Relaxed crystal structures

Pa2Pt (Fmmm), relaxed in r2SCAN:
{"group": "Fmmm", "cell": {"a": 5.565, "b": 9.632, "c": 10.176}, "sites": [["Pa", "8h", 0, 0.1594, 0], ["Pa", "8i", 0, 0, 0.3693], ["Pt", "8f", 0.25, 0.25, 0.25]]}

PtBi2 (Pa-3), relaxed in r2SCAN:
{"group": "Pa-3", "cell": {"a": 6.769}, "sites": [["Pt", "4a", 0, 0, 0], ["Bi", "8c", 0.371, 0.371, 0.371]]}

Mg5NiPt6 (Immm), relaxed in r2SCAN:
{"group": "Immm", "cell": {"a": 4.114, "b": 7.095, "c": 12.343}, "sites": [["Mg", "2a", 0, 0, 0], ["Mg", "4i", 0, 0, 0.3376], ["Mg", "4j", 0.5, 0, 0.1658], ["Ni", "2d", 0.5, 0, 0.5], ["Pt", "4h", 0, 0.2443, 0.5], ["Pt", "8l", 0, 0.2534, 0.1647]]}

Th3OsPt2 (Pnma), relaxed in r2SCAN:
{"group": "Pnma", "cell": {"a": 8.354, "b": 5.886, "c": 12.38}, "sites": [["Th", "4c", 0.1131, 0.25, 0.0794], ["Th", "4c", 0.1251, 0.25, 0.7484], ["Th", "4c", 0.1411, 0.25, 0.424], ["Os", "4c", 0.3733, 0.25, 0.5885], ["Pt", "4c", 0.3756, 0.25, 0.9184], ["Pt", "4c", 0.377, 0.25, 0.2428]]}

PtSb2 (Pa-3), relaxed in r2SCAN:
{"group": "Pa-3", "cell": {"a": 6.504}, "sites": [["Pt", "4a", 0, 0, 0], ["Sb", "8c", 0.3755, 0.3755, 0.3755]]}

PtSnTe (Pca21), relaxed in r2SCAN:
{"group": "Pca2_1", "cell": {"a": 6.542, "b": 6.567, "c": 6.528}, "sites": [["Pt", "4a", 0.0043, 0.2452, 0], ["Sn", "4a", 0.1286, 0.1189, 0.37], ["Te", "4a", 0.1247, 0.6287, 0.1229]]}
